Relaxed surfaces of SrCd2Sb2 (Pnma)

Miller indices refer to the conventional cell with roughly a = 10.8 Å, b = 4.6 Å, c = 12.1 Å. A slab's termination, or an adsorbate's site, needn't be the most stable one. Unless it was free, the lattice is the bulk crystal's, which may come from another functional.

A (201) slab (24 Cd, 24 Sb and 12 Sr atoms), relaxed in r2SCAN+rVV10 with the first 29 atoms held:
60
Lattice="4.6103 0 0 0 26.142 0 0 0 30.6777" pbc="T T F"
Sb 1.153 0.896 12.435
Cd 1.153 3.884 12.426
Sb 1.153 22.995 12.677
Sr 1.153 7.506 13.023
Sb 1.153 12.594 13.069
Cd 1.153 15.416 13.175
Cd 3.458 10.892 13.448
Sr 1.153 19.529 13.507
Sb 3.458 16.915 13.662
Cd 3.458 22.394 14.135
Cd 1.153 25.29 14.652
Sb 1.153 4.628 15.125
Sr 3.458 2.013 15.279
Cd 1.153 10.65 15.339
Cd 3.458 6.127 15.612
Sb 3.458 8.948 15.718
Sr 3.458 14.036 15.764
Sb 3.458 24.689 16.11
Cd 3.458 17.658 16.361
Sb 3.458 20.647 16.352
Sb 1.153 16.266 17.412
Cd 1.153 19.255 17.403
Sb 1.153 12.224 17.654
Sb 1.153 1.823 18.046
Sr 1.153 22.877 18.001
Cd 1.153 4.644 18.152
Cd 3.458 0.121 18.425
Sr 1.153 8.758 18.485
Sb 3.458 6.144 18.639
Sb 1.153 7.074 7.309
Sb 1.153 23.422 8.129
Cd 1.153 0.06 8.492
Sb 3.458 1.619 8.467
Cd 3.458 21.959 8.774
Sr 1.153 4.054 8.896
Cd 3.458 6.744 8.87
Cd 1.153 8.76 9.543
Sb 1.153 15.321 10.139
Cd 3.458 16.898 10.201
Cd 1.153 21.26 10.409
Sr 3.458 13.046 10.599
Sb 3.458 19.667 10.736
Sb 3.458 9.544 10.947
Sr 3.458 24.813 10.921
Cd 3.458 2.251 11.233
Sb 3.458 5.299 11.395
Cd 3.458 12.071 19.263
Cd 1.153 14.632 19.692
Sr 3.458 17.471 19.854
Sb 1.153 19.914 20.252
Cd 3.458 21.467 20.327
Cd 1.153 25.818 20.278
Sr 3.458 3.267 20.454
Sb 3.458 24.311 20.787
Sb 3.458 9.643 21.31
Sb 3.458 14.283 21.353
Cd 3.458 6.34 21.471
Sr 1.153 11.942 21.931
Cd 1.153 8.055 22.093
Sb 1.153 5.244 22.697

A (011) slab (24 Cd, 24 Sb and 12 Sr atoms), relaxed in r2SCAN+rVV10 with the first 24 atoms held:
60
Lattice="10.9656 0 0 0 12.7297 0 0 0 28.7099" pbc="T T F"
Sr 8.352 1.81 11.997
Sr 8.096 8.175 11.997
Sr 2.869 2.885 12.415
Sr 2.613 9.25 12.415
Cd 6.29 4.641 13.097
Cd 10.158 11.006 13.097
Sb 9.052 5.067 13.263
Sb 7.396 11.432 13.263
Cd 0.842 6.236 13.717
Cd 4.64 12.601 13.717
Sb 0.437 0.808 14.081
Sb 5.046 7.173 14.081
Sb 5.92 2.217 14.629
Sb 10.528 8.582 14.629
Cd 10.123 3.154 14.993
Cd 6.325 9.519 14.993
Sb 1.913 4.323 15.447
Sb 3.569 10.688 15.447
Cd 4.675 4.749 15.613
Cd 0.807 11.114 15.613
Sr 8.352 0.14 16.295
Sr 8.096 6.505 16.295
Sr 2.869 1.216 16.713
Sr 2.613 7.581 16.713
Sb 9.427 6.074 8.02
Sb 7.022 12.439 8.02
Sr 8.219 2.939 8.101
Sr 8.229 9.304 8.101
Cd 6.916 6.207 9.194
Cd 9.533 12.572 9.194
Cd 5.212 1.174 9.632
Sb 0.068 2.193 9.607
Cd 0.271 7.539 9.632
Sb 5.415 8.558 9.607
Sb 5.893 3.78 10.336
Sb 10.556 10.145 10.336
Cd 10.113 4.712 10.62
Cd 6.335 11.077 10.62
Sb 1.894 5.92 11.166
Sb 3.589 12.284 11.166
Cd 0.846 0.088 11.304
Cd 4.637 6.453 11.304
Cd 6.329 2.937 17.406
Cd 10.12 9.302 17.406
Sb 9.072 3.471 17.544
Sb 7.377 9.835 17.544
Cd 0.853 4.678 18.09
Cd 4.63 11.043 18.09
Sb 5.073 5.61 18.374
Sb 0.41 11.975 18.374
Sb 5.55 0.832 19.103
Cd 10.695 1.851 19.078
Sb 10.898 7.197 19.103
Cd 5.754 8.216 19.078
Cd 4.05 3.183 19.516
Cd 1.433 9.548 19.516
Sr 2.737 0.086 20.609
Sr 2.746 6.451 20.609
Sb 1.539 3.316 20.69
Sb 3.944 9.681 20.69

A (100) slab (8 Cd, 8 Sb and 4 Sr atoms), relaxed in r2SCAN+rVV10 with the first 8 atoms held:
20
Lattice="4.6103 0 0 0 11.8655 0 0 0 26.3307" pbc="T T F"
Sr 1.153 9.476 11.377
Sb 1.153 5.982 12.077
Cd 3.458 7.138 13.148
Cd 3.458 0.506 13.183
Sb 1.153 2.211 13.553
Sb 3.458 9.655 14.427
Cd 1.153 4.727 14.833
Cd 1.153 11.359 14.798
Cd 3.458 5.296 8.088
Sb 1.153 3.641 8.245
Sb 3.458 8.131 8.585
Cd 1.153 6.663 9.298
Cd 1.153 1.255 9.671
Sb 3.458 11.757 10.435
Sr 3.458 3.595 11.131
Sr 3.458 2.254 16.254
Sb 3.458 5.573 16.298
Sr 1.153 7.95 16.271
Cd 3.458 10.47 17.359
Sb 1.153 0.079 17.669
